Relaxed structures from a DFT study of interstitial H in amorphous In-Zn oxide (In:Zn = 2:1)

They can include metastable forms and reference structures, such as a clean host or a free molecule. Learned potentials proposed many of the starting structures, and made any amorphous part.

A periodic cell (HIn48O96Zn24, charge +1), relaxed in r2SCAN:
169
Lattice="13.0532 0 0 0 13.0532 0 0 0 13.0532" pbc="T T T"
O 9.858 8.816 0.223
Zn 4.429 4.635 0.376
O 0.155 7.864 0.355
Zn 10.321 10.724 0.429
In 0.939 12.22 0.37
O 4.796 11.437 0.453
O 5.262 1.008 0.6
O 5.228 6.352 0.589
Zn 6.625 10.554 0.61
O 9.306 12.616 0.734
In 11.099 0.674 0.776
O 7.163 3.43 0.792
O 12.029 11.745 0.875
O 12.632 4.963 1.001
Zn 3.463 7.223 0.999
O 2.46 0.571 1.058
O 2.657 5.477 1.053
In 7.408 5.498 1.106
O 12.976 1.484 1.207
O 9.499 4.778 1.241
O 3.361 9.03 1.424
O 4.064 3.193 1.716
O 7.916 7.448 1.667
Zn 5.888 2.425 1.918
In 4.184 12.818 1.906
In 0.074 6.886 2.148
Zn 8.07 13.014 2.115
Zn 8.787 3.033 2.217
In 12.373 3.268 2.192
O 7.237 11.19 2.243
O 10.52 2.052 2.281
Zn 9.71 8.317 2.3
O 1.321 11.508 2.409
O 10.389 10.239 2.499
O 11.154 7.12 2.825
In 12.391 10.716 2.828
In 1.087 0.737 2.857
O 7.402 1.638 2.859
In 2.701 4.303 2.949
Zn 10.25 5.452 2.912
O 6.387 5.428 3.028
O 0.698 8.847 3.092
In 2.662 9.931 3.142
O 1.107 2.91 3.407
In 6.635 7.53 3.362
O 1.31 5.843 3.503
O 4.097 11.562 3.513
Zn 5.877 10.708 3.581
O 12.337 12.968 3.726
O 8.952 4.205 3.84
O 11.62 4.311 3.803
O 9.162 12.852 3.829
O 8.392 8.739 3.873
In 8.903 10.786 3.917
Zn 10.696 0.967 4.035
O 5.223 8.933 4.011
O 2.597 0.824 4.222
O 5.446 1.038 4.8
In 7.476 0.645 4.887
In 7.289 4.812 4.875
O 12.231 10.238 4.94
O 7.051 11.527 4.852
O 3.488 4.034 4.957
In 13.051 5.198 5.017
In 0.611 8.657 5.178
Zn 10.197 3.681 5.302
O 2.597 9.517 5.284
O 6.988 6.794 5.367
Zn 12.748 12.154 5.404
In 3.891 12.793 5.439
In 1.863 2.344 5.518
O 10.023 1.788 5.682
Zn 4.813 2.663 5.681
In 8.497 8.165 5.873
H 5.284 6.561 5.973
O 0.896 6.836 6.094
In 4.723 9.013 6.073
O 9.21 10.313 6.066
O 6.434 3.492 6.269
O 4.402 6.884 6.269
O 1.393 12.14 6.346
O 1.225 4.142 6.439
O 11.588 4.65 6.395
In 2.768 5.577 6.416
O 10.388 7.778 6.541
O 4.855 11.251 6.512
O 0.108 1.702 6.563
O 8.847 4.814 6.582
O 3.461 1.53 6.725
In 11.146 9.932 6.779
In 7.336 11.037 6.837
O 7.966 0.08 6.93
O 11.525 12.211 6.994
O 6.857 8.937 7.088
O 0.25 9.297 7.297
In 2.06 10.41 7.312
In 10.048 0.622 7.455
In 10.39 5.916 7.564
In 12.568 3.333 7.711
In 0.312 0.118 7.915
In 7.738 3.707 7.887
O 3.795 9.331 7.98
Zn 0.646 7.401 8.105
O 2.377 6.321 8.375
O 8.762 2.078 8.687
In 4.719 11.369 8.661
O 2.736 11.903 8.685
In 3.523 1.509 8.848
O 11.971 6.776 8.829
Zn 7.429 7.964 8.757
O 10.899 9.732 8.822
O 5.279 0.42 8.94
O 10.883 4.189 8.931
O 6.859 11.25 8.9
In 7.349 0.43 8.985
O 3.691 3.552 8.997
O 8.906 6.645 9.041
O 11.64 1.301 9.059
O 1.506 1.183 9.377
O 0.563 3.866 9.438
In 3.571 7.827 9.431
O 9.321 12.619 9.435
Zn 12.831 9.773 9.473
O 0.07 11.696 9.498
O 1.534 8.661 9.608
Zn 9.511 10.72 9.745
O 6.984 4.215 9.762
O 5.763 8.124 9.842
In 10.454 7.959 9.949
Zn 5.115 4.296 10.016
In 2.359 4.85 9.967
O 8.518 9.087 10.148
In 10.27 2.632 10.232
In 12.194 5.284 10.338
O 4.177 5.952 10.473
In 1.934 12.359 10.536
Zn 8.527 5.514 10.609
In 11.594 12.684 10.566
In 6.637 9.958 10.663
O 4.689 10.919 10.78
In 0.479 2.306 10.962
O 12.164 8.735 11.028
O 7.136 1.046 11.134
O 3.555 0.647 11.221
O 1.008 5.95 11.242
O 9.053 3.811 11.477
O 10.691 6.324 11.52
O 10.335 11.29 11.513
O 11.862 3.523 11.576
In 1.11 8.072 11.581
O 0.295 0.315 11.696
In 5.516 7.089 11.717
O 10.469 1.084 11.759
In 7.105 3.055 11.783
O 3.331 8.111 11.779
In 5.394 12.801 11.801
In 8.788 12.812 11.754
O 5.001 3.476 11.912
O 2.007 3.351 11.971
O 7.508 6.334 12.049
O 7.161 11.548 11.987
O 1.85 10.915 12.083
O 6.365 8.967 12.555
In 3.68 9.996 12.563
Zn 10.585 4.629 12.75
Zn 11.413 7.883 12.689
In 3.47 2.07 12.831
Zn 8.158 8.077 12.833
Zn 1.151 4.897 12.939

A periodic cell (HIn48O96Zn24, charge +1), relaxed in HSE06:
169
Lattice="13.0532 0 0 0 13.0532 0 0 0 13.0532" pbc="T T T"
O 9.879 8.815 0.231
O 0.169 7.81 0.338
Zn 4.43 4.647 0.391
Zn 10.329 10.727 0.426
O 4.802 11.423 0.415
In 0.918 12.274 0.381
O 5.253 0.992 0.594
O 5.228 6.367 0.572
Zn 6.628 10.565 0.586
O 9.297 12.615 0.714
In 11.083 0.669 0.78
O 7.163 3.439 0.781
O 12.025 11.754 0.881
O 12.655 4.924 1.02
Zn 3.476 7.245 0.987
O 2.46 0.58 1.082
O 2.663 5.49 1.073
In 7.418 5.496 1.112
O 12.966 1.434 1.247
O 9.497 4.756 1.236
O 3.347 9.057 1.426
O 4.062 3.196 1.712
O 7.934 7.434 1.678
In 4.176 12.779 1.849
Zn 5.895 2.416 1.892
In 0.077 6.877 2.144
Zn 8.073 12.996 2.11
Zn 8.787 3.022 2.237
In 12.392 3.241 2.2
O 7.228 11.18 2.24
O 10.526 2.038 2.282
Zn 9.738 8.317 2.307
O 1.301 11.523 2.411
O 10.394 10.248 2.519
O 11.167 7.094 2.815
In 12.379 10.74 2.846
In 1.089 0.718 2.892
O 7.398 1.619 2.853
In 2.691 4.293 2.942
Zn 10.274 5.415 2.897
O 6.421 5.44 3.034
O 0.681 8.861 3.092
In 2.628 9.957 3.123
O 1.123 2.889 3.404
In 6.663 7.526 3.373
O 1.296 5.831 3.491
O 4.095 11.583 3.484
Zn 5.867 10.707 3.575
O 11.635 4.277 3.806
O 9.146 12.836 3.839
O 12.336 12.948 3.751
O 8.958 4.196 3.857
O 8.41 8.736 3.877
In 8.892 10.777 3.917
Zn 10.687 0.952 4.04
O 5.264 8.925 4.024
O 2.55 0.802 4.293
O 5.465 1.069 4.832
In 7.464 0.609 4.878
O 3.476 4.055 4.943
In 7.31 4.824 4.884
O 7.039 11.511 4.867
In 13.042 5.207 4.999
O 12.221 10.225 4.958
In 0.62 8.678 5.173
Zn 10.202 3.669 5.317
O 2.588 9.544 5.254
O 7.012 6.794 5.369
Zn 12.719 12.142 5.44
In 3.929 12.827 5.427
In 1.859 2.348 5.545
O 10.06 1.777 5.702
Zn 4.815 2.701 5.699
H 5.273 6.581 5.933
In 8.496 8.175 5.871
O 0.895 6.85 6.057
In 4.711 9.03 6.055
O 9.216 10.313 6.061
O 4.39 6.906 6.204
O 6.417 3.561 6.287
O 1.224 4.165 6.408
O 11.592 4.684 6.386
In 2.756 5.612 6.359
O 1.334 12.145 6.408
O 4.795 11.263 6.504
O 0.123 1.729 6.618
O 8.854 4.796 6.607
O 10.363 7.781 6.566
O 3.47 1.558 6.732
In 11.142 9.922 6.786
In 7.36 11.029 6.842
O 7.96 0.077 6.924
O 11.491 12.209 7.021
O 6.868 8.943 7.078
O 0.276 9.297 7.299
In 2.069 10.431 7.298
In 10.029 0.621 7.465
In 10.383 5.914 7.564
In 12.585 3.381 7.692
In 0.271 0.125 7.947
In 7.724 3.706 7.893
O 3.785 9.322 7.956
Zn 0.649 7.404 8.088
O 2.398 6.326 8.332
O 8.743 2.075 8.681
In 4.711 11.373 8.655
O 2.736 11.871 8.714
In 3.52 1.514 8.844
O 11.976 6.754 8.822
Zn 7.433 7.979 8.759
O 10.915 9.72 8.821
O 5.269 0.422 8.941
O 10.906 4.165 8.915
O 6.827 11.242 8.874
In 7.332 0.425 8.98
O 3.689 3.538 9.043
O 8.919 6.65 9.047
O 11.606 1.253 9.085
O 1.513 1.177 9.382
O 0.576 3.867 9.425
In 3.576 7.835 9.417
Zn 12.848 9.779 9.485
O 0.068 11.703 9.532
O 9.257 12.612 9.451
O 1.545 8.626 9.623
O 6.973 4.218 9.756
O 5.759 8.131 9.845
Zn 9.54 10.72 9.754
In 2.36 4.876 9.916
In 10.468 7.949 9.929
Zn 5.106 4.307 10.054
O 8.521 9.098 10.131
In 10.275 2.621 10.218
In 12.191 5.268 10.33
O 4.167 5.979 10.465
In 1.936 12.38 10.542
Zn 8.508 5.511 10.604
In 11.616 12.701 10.605
In 6.641 9.964 10.654
O 4.7 10.912 10.771
In 0.502 2.325 10.954
O 12.173 8.704 11.015
O 7.129 1.053 11.135
O 3.563 0.646 11.235
O 1.014 5.912 11.225
O 9.049 3.795 11.448
O 11.865 3.512 11.548
O 10.703 6.311 11.505
O 10.351 11.31 11.506
In 1.108 8.013 11.568
O 0.298 0.35 11.7
In 5.527 7.105 11.714
In 8.788 12.818 11.734
O 10.46 1.089 11.771
In 7.106 3.051 11.781
O 3.319 8.124 11.795
In 5.394 12.798 11.779
O 5.014 3.482 11.93
O 2.004 3.321 12.005
O 7.162 11.56 11.961
O 7.505 6.326 12.056
O 1.859 10.989 12.111
O 6.407 8.966 12.536
In 3.645 10.011 12.55
Zn 10.559 4.613 12.723
Zn 11.42 7.869 12.676
In 3.48 2.068 12.837
Zn 8.173 8.065 12.848
Zn 1.17 4.885 12.947

A periodic cell (In48O96Zn24), relaxed in r2SCAN:
168
Lattice="13.0532 0 0 0 13.0532 0 0 0 13.0532" pbc="T T T"
O 9.843 8.91 0.227
Zn 4.525 4.55 0.315
O 0.146 7.844 0.326
O 6.663 3.697 0.428
In 0.926 12.169 0.352
O 5.202 6.34 0.537
Zn 10.229 10.833 0.473
O 4.727 11.454 0.562
O 5.244 1.003 0.688
Zn 6.547 10.592 0.741
In 11.063 0.739 0.823
O 9.226 12.727 0.832
Zn 3.431 7.184 0.929
O 11.972 11.818 0.878
O 12.555 4.966 1.013
O 2.627 5.449 1.032
In 7.396 5.522 1.012
O 2.44 0.523 1.099
O 12.935 1.581 1.194
O 9.431 4.655 1.216
O 3.322 8.98 1.446
O 7.924 7.461 1.631
O 3.986 3.18 1.718
Zn 5.883 2.524 1.803
In 0.019 6.927 2.149
In 4.204 12.891 2.092
Zn 7.923 0.022 2.181
Zn 8.854 3.05 2.347
In 12.354 3.3 2.288
Zn 9.675 8.421 2.275
O 10.545 2.057 2.411
O 7.073 11.242 2.414
O 1.207 11.521 2.395
O 10.254 10.37 2.522
O 11.055 7.145 2.683
In 1.018 0.746 2.793
O 7.397 1.82 2.768
In 12.274 10.778 2.838
In 2.679 4.348 2.933
Zn 10.184 5.498 2.9
O 6.44 5.438 3.025
O 0.453 8.888 3.025
In 2.488 9.911 3.068
In 6.679 7.535 3.322
O 1.077 2.934 3.425
O 1.261 5.868 3.469
O 3.973 11.458 3.548
O 11.614 4.438 3.826
O 12.289 12.99 3.752
O 8.98 4.29 3.893
O 8.4 8.769 3.881
Zn 5.671 10.583 3.906
O 8.978 12.954 3.939
In 8.747 10.861 3.952
O 2.539 0.824 4.129
Zn 10.633 0.936 4.119
O 5.271 8.712 4.294
O 5.289 0.874 4.441
O 3.502 3.961 4.916
In 7.256 4.819 4.884
In 7.306 0.75 4.974
O 12.139 10.332 4.951
O 6.916 11.495 5.024
In 0.028 5.252 5.073
O 2.338 9.471 5.073
In 0.422 8.681 5.151
Zn 4.814 2.565 5.343
Zn 10.237 3.718 5.306
O 7.044 6.843 5.383
Zn 12.845 12.18 5.405
In 3.699 12.749 5.42
In 1.816 2.326 5.455
O 10.104 1.835 5.764
O 6.699 2.991 5.889
In 8.643 8.178 5.861
O 0.563 6.927 6.124
O 9.236 10.357 6.083
In 5.311 7.941 6.313
O 1.522 12.144 6.292
O 1.215 4.111 6.424
O 11.593 4.6 6.442
O 0.166 1.648 6.635
O 3.501 1.583 6.604
O 8.788 4.866 6.6
O 10.477 7.782 6.591
O 4.487 11.314 6.652
In 11.196 10.032 6.837
In 2.986 5.09 6.864
In 7.383 10.99 6.939
O 7.924 0.103 6.959
In 2.417 10.277 7.019
O 11.594 12.27 7.024
O 4.866 5.993 7.097
O 7.091 8.84 7.231
O 0.325 9.43 7.332
In 10.045 0.587 7.457
In 10.421 5.899 7.611
O 3.885 8.812 7.592
In 7.786 3.499 7.71
In 12.583 3.289 7.761
In 0.467 0.018 7.925
Zn 0.652 7.416 8.053
O 2.219 6.243 8.48
O 3.58 3.8 8.599
In 3.588 1.747 8.712
O 8.865 2.036 8.674
In 4.676 11.594 8.72
Zn 5.19 5.058 8.819
O 2.635 11.488 8.785
O 5.262 0.58 8.862
O 11.996 6.798 8.874
O 10.911 9.818 8.857
O 6.808 11.318 8.933
In 7.357 0.463 9.025
O 10.916 4.219 8.972
Zn 7.545 7.945 8.952
O 9.026 6.684 9.141
O 1.684 1.133 9.327
O 11.814 1.449 9.304
O 6.582 3.901 9.311
In 3.527 7.782 9.342
Zn 12.992 9.823 9.373
O 9.376 12.635 9.396
O 0.636 3.861 9.456
O 1.597 8.655 9.636
O 0.033 11.757 9.55
Zn 9.529 10.757 9.842
In 10.562 8.034 9.931
O 5.797 8.199 9.863
In 2.491 4.759 10.193
In 10.219 2.717 10.306
In 12.276 5.297 10.341
O 4.286 5.982 10.312
O 8.54 9.145 10.289
In 1.974 12.329 10.553
In 11.57 12.73 10.614
In 6.619 10.025 10.72
Zn 8.854 5.656 10.837
O 4.701 10.979 10.816
In 0.379 2.258 10.86
O 12.216 8.82 11.018
O 7.051 1.069 11.107
O 3.535 0.562 11.311
O 8.719 3.797 11.251
O 1.056 5.946 11.303
In 6.688 3.204 11.39
O 11.803 3.594 11.605
O 10.719 6.335 11.581
In 1.143 8.087 11.584
O 10.254 11.405 11.588
O 0.324 0.309 11.712
O 4.592 3.422 11.729
In 5.497 7.124 11.693
O 10.424 1.147 11.822
O 3.365 8.076 11.834
In 8.716 12.936 11.852
O 1.859 3.304 11.957
O 7.533 6.463 12.006
In 5.363 12.811 11.953
O 1.835 10.842 12.098
O 7.153 11.588 12.102
O 6.305 9.036 12.619
In 3.698 9.986 12.608
Zn 11.419 8.029 12.685
Zn 8.137 8.192 12.803
In 3.35 2.037 12.856
Zn 10.831 4.746 12.94
Zn 1.114 4.867 12.978

A periodic cell (In48O96Zn24), relaxed in HSE06:
168
Lattice="13.0532 0 0 0 13.0532 0 0 0 13.0532" pbc="T T T"
O 9.861 8.907 0.225
Zn 4.526 4.556 0.32
O 0.154 7.807 0.313
O 6.698 3.693 0.435
In 0.909 12.204 0.355
O 5.21 6.342 0.517
Zn 10.239 10.831 0.47
O 4.741 11.428 0.522
O 5.235 0.974 0.679
Zn 6.56 10.59 0.715
In 11.048 0.734 0.823
O 9.223 12.718 0.807
Zn 3.442 7.205 0.909
O 11.969 11.828 0.886
O 12.563 4.926 1.014
O 2.632 5.457 1.045
In 7.398 5.525 1.014
O 2.431 0.538 1.102
O 12.922 1.545 1.225
O 9.43 4.647 1.215
O 3.317 9.008 1.466
O 7.935 7.455 1.637
O 3.984 3.181 1.706
Zn 5.888 2.503 1.774
In 4.175 12.826 2
In 0.025 6.939 2.148
Zn 7.934 0 2.172
In 12.365 3.279 2.292
Zn 9.702 8.411 2.272
O 10.544 2.043 2.405
Zn 8.847 3.04 2.361
O 7.077 11.215 2.409
O 1.196 11.537 2.387
O 10.264 10.366 2.537
O 11.071 7.12 2.678
In 1.017 0.735 2.811
O 7.391 1.789 2.764
In 2.675 4.343 2.926
Zn 10.208 5.464 2.888
In 12.268 10.803 2.856
O 6.477 5.452 3.034
O 0.437 8.911 3.023
In 2.467 9.937 3.059
In 6.711 7.528 3.333
O 1.092 2.925 3.414
O 1.248 5.862 3.449
O 3.979 11.491 3.525
O 11.628 4.404 3.828
O 12.292 12.975 3.774
O 8.989 4.278 3.907
O 8.424 8.751 3.891
Zn 5.661 10.575 3.888
In 8.741 10.835 3.947
O 8.967 12.921 3.943
Zn 10.622 0.92 4.114
O 2.478 0.81 4.194
O 5.304 8.697 4.295
O 5.306 0.905 4.532
O 3.5 3.985 4.907
In 7.283 4.829 4.892
In 7.295 0.677 4.968
O 12.131 10.337 4.973
O 6.91 11.462 5.035
In 0.022 5.266 5.051
In 0.425 8.716 5.144
O 2.309 9.543 5.06
Zn 10.242 3.705 5.321
Zn 4.826 2.607 5.39
O 7.06 6.84 5.395
Zn 12.834 12.182 5.442
In 3.716 12.791 5.419
In 1.797 2.337 5.466
O 10.115 1.819 5.765
O 6.673 3.09 5.943
In 8.642 8.179 5.868
O 0.499 6.956 6.077
O 9.238 10.354 6.084
In 5.323 7.936 6.304
O 1.217 4.138 6.394
O 11.597 4.628 6.432
O 1.474 12.167 6.375
O 3.482 1.622 6.609
O 8.806 4.866 6.624
O 10.451 7.793 6.629
O 0.16 1.688 6.67
O 4.425 11.357 6.662
In 3.004 5.076 6.845
In 11.191 10.032 6.847
In 7.402 10.977 6.944
O 7.909 0.095 6.952
In 2.412 10.316 7.019
O 4.847 6.018 7.118
O 11.555 12.285 7.051
O 7.094 8.836 7.224
O 0.337 9.422 7.346
In 10.005 0.587 7.45
O 3.875 8.81 7.538
In 10.419 5.898 7.611
In 12.593 3.34 7.742
In 7.781 3.53 7.734
In 0.403 0.058 7.961
Zn 0.634 7.407 8.012
O 2.206 6.237 8.43
O 3.571 3.804 8.603
In 3.577 1.756 8.697
O 8.848 2.036 8.658
In 4.668 11.61 8.723
Zn 5.175 5.062 8.839
O 2.655 11.415 8.843
O 5.246 0.592 8.864
O 11.997 6.772 8.87
O 10.925 9.82 8.857
O 6.777 11.316 8.904
In 7.339 0.462 9.019
O 10.928 4.196 8.956
Zn 7.553 7.956 8.956
O 9.044 6.694 9.152
O 1.699 1.125 9.33
O 11.825 1.421 9.346
O 6.595 3.944 9.333
In 3.527 7.769 9.266
O 0.631 3.86 9.445
Zn 13.03 9.826 9.377
O 9.316 12.64 9.409
O 0.04 11.764 9.569
O 1.63 8.623 9.659
Zn 9.551 10.766 9.843
In 10.581 8.032 9.897
O 5.788 8.195 9.859
In 2.46 4.784 10.153
In 10.228 2.701 10.295
In 12.256 5.281 10.338
O 4.242 6.012 10.304
O 8.535 9.166 10.266
In 1.983 12.34 10.552
In 6.617 10.025 10.71
In 11.601 12.738 10.653
Zn 8.857 5.655 10.846
O 4.719 10.978 10.818
In 0.388 2.267 10.851
O 12.231 8.784 10.995
O 7.052 1.069 11.099
O 8.731 3.783 11.223
O 3.542 0.549 11.331
O 1.038 5.917 11.29
In 6.708 3.201 11.4
O 11.806 3.581 11.586
O 10.726 6.319 11.577
In 1.149 8.033 11.574
O 10.279 11.419 11.578
O 0.337 0.332 11.717
In 5.492 7.136 11.685
O 10.419 1.147 11.832
O 4.63 3.411 11.751
In 8.725 12.933 11.823
O 1.876 3.298 11.935
O 3.348 8.066 11.911
In 5.373 12.805 11.93
O 7.526 6.454 12.005
O 1.843 10.898 12.118
O 7.162 11.595 12.077
O 6.339 9.029 12.596
In 3.664 9.99 12.601
Zn 11.426 8.012 12.663
In 3.365 2.041 12.841
Zn 8.149 8.174 12.808
Zn 10.844 4.734 12.944
Zn 1.133 4.856 12.98

A periodic cell (HIn48O96Zn24, charge +1), relaxed in r2SCAN:
169
Lattice="13.0532 0 0 0 13.0532 0 0 0 13.0532" pbc="T T T"
Zn 1.087 4.903 0.001
O 9.848 8.923 0.239
O 0.143 7.815 0.324
O 6.564 3.763 0.388
Zn 4.498 4.59 0.379
In 0.994 12.15 0.37
O 5.186 6.372 0.536
Zn 10.244 10.862 0.468
O 4.781 11.483 0.536
O 5.285 1.045 0.684
Zn 6.6 10.633 0.74
In 11.111 0.773 0.808
O 9.278 12.78 0.793
Zn 3.43 7.248 0.936
O 12.004 11.851 0.854
In 7.344 5.571 1.036
O 12.533 5.03 1.076
O 2.59 5.527 1.104
O 2.54 0.466 1.176
O 12.967 1.656 1.172
O 9.398 4.725 1.224
O 3.35 9.041 1.481
O 7.873 7.508 1.667
Zn 5.864 2.581 1.822
O 3.966 3.231 1.754
Zn 7.968 0.185 2.104
In 13.05 6.985 2.19
In 4.435 12.832 2.158
In 12.329 3.331 2.303
Zn 9.662 8.458 2.27
O 7.091 11.489 2.31
O 10.532 2.09 2.382
Zn 8.865 3.122 2.354
O 1.176 11.584 2.437
O 10.226 10.421 2.51
In 1.057 0.816 2.74
O 7.395 1.926 2.765
O 11.037 7.204 2.764
In 12.23 10.893 2.843
Zn 10.158 5.555 2.925
In 2.652 4.457 2.968
O 0.422 8.983 2.971
O 6.391 5.475 3.056
In 2.457 9.972 3.057
O 1.066 3.059 3.424
In 6.631 7.58 3.378
O 1.247 6.008 3.594
O 3.905 11.475 3.619
O 12.275 0.052 3.708
O 11.565 4.452 3.839
In 8.585 10.921 3.798
O 8.966 4.342 3.918
O 8.359 8.831 3.856
O 8.927 12.998 3.935
Zn 10.583 0.968 4.101
O 2.433 0.95 4.188
O 5.237 0.847 4.324
O 5.227 8.641 4.508
Zn 5.26 10.553 4.698
O 3.51 4.02 4.923
In 7.237 4.821 4.902
In 7.252 0.739 4.958
O 12.208 10.493 4.963
In 12.997 5.28 5.087
In 0.398 8.777 5.066
O 2.347 9.409 5.079
O 6.917 11.435 5.092
Zn 4.783 2.559 5.234
Zn 10.213 3.706 5.313
O 7.132 6.845 5.401
Zn 12.901 12.397 5.357
In 3.547 12.852 5.43
In 1.781 2.463 5.458
O 10.092 1.84 5.762
O 6.655 2.926 5.828
In 8.686 8.238 5.801
O 12.738 7.129 5.976
O 9.385 10.322 6.051
H 11.315 7.38 6.203
O 1.519 12.174 6.292
O 1.203 4.251 6.443
O 11.567 4.518 6.497
In 5.432 7.891 6.477
O 4.42 11.316 6.463
O 3.506 1.671 6.581
O 10.375 7.486 6.624
O 0.228 1.705 6.679
O 8.708 4.741 6.668
In 3.079 5.079 6.861
In 11.331 10.344 6.875
O 7.945 0.144 6.956
In 2.397 10.277 7.001
In 7.636 11.015 6.976
O 11.65 12.439 7.033
O 4.996 5.947 7.156
O 7.238 8.843 7.264
O 0.355 9.451 7.329
In 10.057 0.692 7.506
In 7.656 3.359 7.694
O 4.115 9.072 7.742
In 12.682 3.328 7.835
In 10.309 5.661 7.751
O 2.248 6.65 7.905
Zn 0.5 7.434 7.879
In 0.533 0.07 7.967
O 3.546 3.824 8.644
In 4.718 11.394 8.606
In 3.65 1.734 8.688
O 8.861 2.041 8.729
O 2.679 11.555 8.711
O 5.246 0.457 8.78
O 10.944 9.79 8.803
Zn 5.197 5.051 8.883
O 12.004 6.73 8.865
O 6.836 11.268 8.891
In 7.331 0.421 9.035
Zn 7.606 7.926 8.993
O 11.019 4.163 9.07
O 9.046 6.635 9.204
In 3.47 7.787 9.245
O 11.865 1.441 9.345
O 6.459 3.734 9.311
O 1.747 1.152 9.36
Zn 13.051 9.806 9.421
O 9.353 12.603 9.377
O 0.754 3.869 9.547
O 0.087 11.744 9.538
O 1.646 8.696 9.711
In 10.605 8.004 9.905
O 5.859 8.169 9.869
Zn 9.591 10.736 9.854
O 4.201 6.043 10.254
O 8.603 9.13 10.306
In 10.228 2.724 10.37
In 12.385 5.305 10.4
In 2.708 4.501 10.525
In 2.073 12.33 10.544
In 11.652 12.716 10.642
In 6.653 10.015 10.711
O 4.72 10.971 10.781
In 0.38 2.251 10.923
Zn 8.886 5.675 10.948
O 12.244 8.79 11.002
O 7.04 1.086 11.102
O 3.579 0.611 11.336
O 8.689 3.803 11.254
O 1.194 5.909 11.328
In 6.655 3.205 11.396
O 10.765 6.337 11.596
In 1.197 8.059 11.621
O 10.31 11.405 11.576
O 0.392 0.29 11.729
O 4.457 3.538 11.701
O 11.829 3.616 11.671
In 5.471 7.154 11.688
O 10.468 1.144 11.803
In 8.754 12.942 11.814
O 3.389 8.063 11.937
In 5.388 12.81 11.932
O 7.518 6.49 12.036
O 7.196 11.599 12.044
O 1.812 3.247 12.138
O 1.897 10.856 12.092
O 6.307 9.074 12.628
In 3.757 9.997 12.615
Zn 11.425 8.06 12.678
Zn 8.126 8.217 12.829
In 3.362 1.999 12.962
Zn 10.839 4.793 12.98
